Relaxed surfaces of Zr3AsTe3 (P63/m)

Miller indices refer to the conventional cell with roughly a = 10.7 Å, c = 3.8 Å. A slab's termination, or an adsorbate's site, needn't be the most stable one. Unless it was free, the lattice is the bulk crystal's, which may come from another functional.

A (10-10) slab with H added as an adsorbate (4 As, 1 H, 12 Te and 12 Zr atoms), relaxed in RPBE with the first 22 atoms held:
29
Lattice="7.777 0 0 0 11.1404 0 0 0 25.6024" pbc="T T F"
Te 2.916 6.626 6.184
Te 6.805 6.626 6.184
Zr 0.972 6.483 8.193
Zr 4.861 6.483 8.193
Te 0.972 8.986 9.563
Te 4.861 8.986 9.563
Te 2.916 1.365 9.908
Te 6.805 1.365 9.908
As 2.916 5.453 9.973
As 6.805 5.453 9.973
Zr 0.972 3.532 10.389
Zr 4.861 3.532 10.389
Zr 2.916 9.911 11.546
Zr 6.805 9.911 11.546
Zr 0.972 6.8 11.556
Zr 4.861 6.8 11.556
Zr 2.916 2.038 12.714
Zr 6.805 2.038 12.714
As 0.972 0.117 13.129
As 4.861 0.117 13.129
Te 0.972 4.205 13.194
Te 4.861 4.205 13.194
Te 2.939 7.744 13.545
Te 6.786 7.829 13.556
H 6.812 1.399 14.691
Zr 2.863 10.276 14.915
Zr 6.779 10.585 15.027
Te 0.926 9.633 16.835
Te 4.735 10.973 16.92

A (10-10) slab (4 As, 12 Te and 12 Zr atoms), relaxed in RPBE with the first 22 atoms held:
28
Lattice="7.777 0 0 0 11.1404 0 0 0 25.6024" pbc="T T F"
Te 2.916 6.626 6.184
Te 6.805 6.626 6.184
Zr 0.972 6.483 8.193
Zr 4.861 6.483 8.193
Te 0.972 8.986 9.563
Te 4.861 8.986 9.563
Te 2.916 1.365 9.908
Te 6.805 1.365 9.908
As 2.916 5.453 9.973
As 6.805 5.453 9.973
Zr 0.972 3.532 10.389
Zr 4.861 3.532 10.389
Zr 2.916 9.911 11.546
Zr 6.805 9.911 11.546
Zr 0.972 6.8 11.556
Zr 4.861 6.8 11.556
Zr 2.916 2.038 12.714
Zr 6.805 2.038 12.714
As 0.972 0.117 13.129
As 4.861 0.117 13.129
Te 0.972 4.205 13.194
Te 4.861 4.205 13.194
Te 2.942 7.742 13.539
Te 6.78 7.743 13.539
Zr 2.874 10.271 14.915
Zr 6.848 10.271 14.917
Te 0.971 9.553 16.833
Te 4.861 10.992 16.799

A (10-10) slab with OH added as an adsorbate (4 As, 1 H, 1 O, 12 Te and 12 Zr atoms), relaxed in RPBE with the first 22 atoms held:
30
Lattice="7.777 0 0 0 11.1404 0 0 0 25.6024" pbc="T T F"
Te 2.916 6.626 6.184
Te 6.805 6.626 6.184
Zr 0.972 6.483 8.193
Zr 4.861 6.483 8.193
Te 0.972 8.986 9.563
Te 4.861 8.986 9.563
Te 2.916 1.365 9.908
Te 6.805 1.365 9.908
As 2.916 5.453 9.973
As 6.805 5.453 9.973
Zr 0.972 3.532 10.389
Zr 4.861 3.532 10.389
Zr 2.916 9.911 11.546
Zr 6.805 9.911 11.546
Zr 0.972 6.8 11.556
Zr 4.861 6.8 11.556
Zr 2.916 2.038 12.714
Zr 6.805 2.038 12.714
As 0.972 0.117 13.129
As 4.861 0.117 13.129
Te 0.972 4.205 13.194
Te 4.861 4.205 13.194
Te 6.822 7.726 13.536
Te 2.909 7.823 13.537
Zr 6.753 10.231 14.908
O 3.012 1.657 14.998
Zr 2.865 10.695 15.095
H 2.417 2.165 15.574
Te 4.795 9.547 16.798
Te 0.84 10.493 17.025
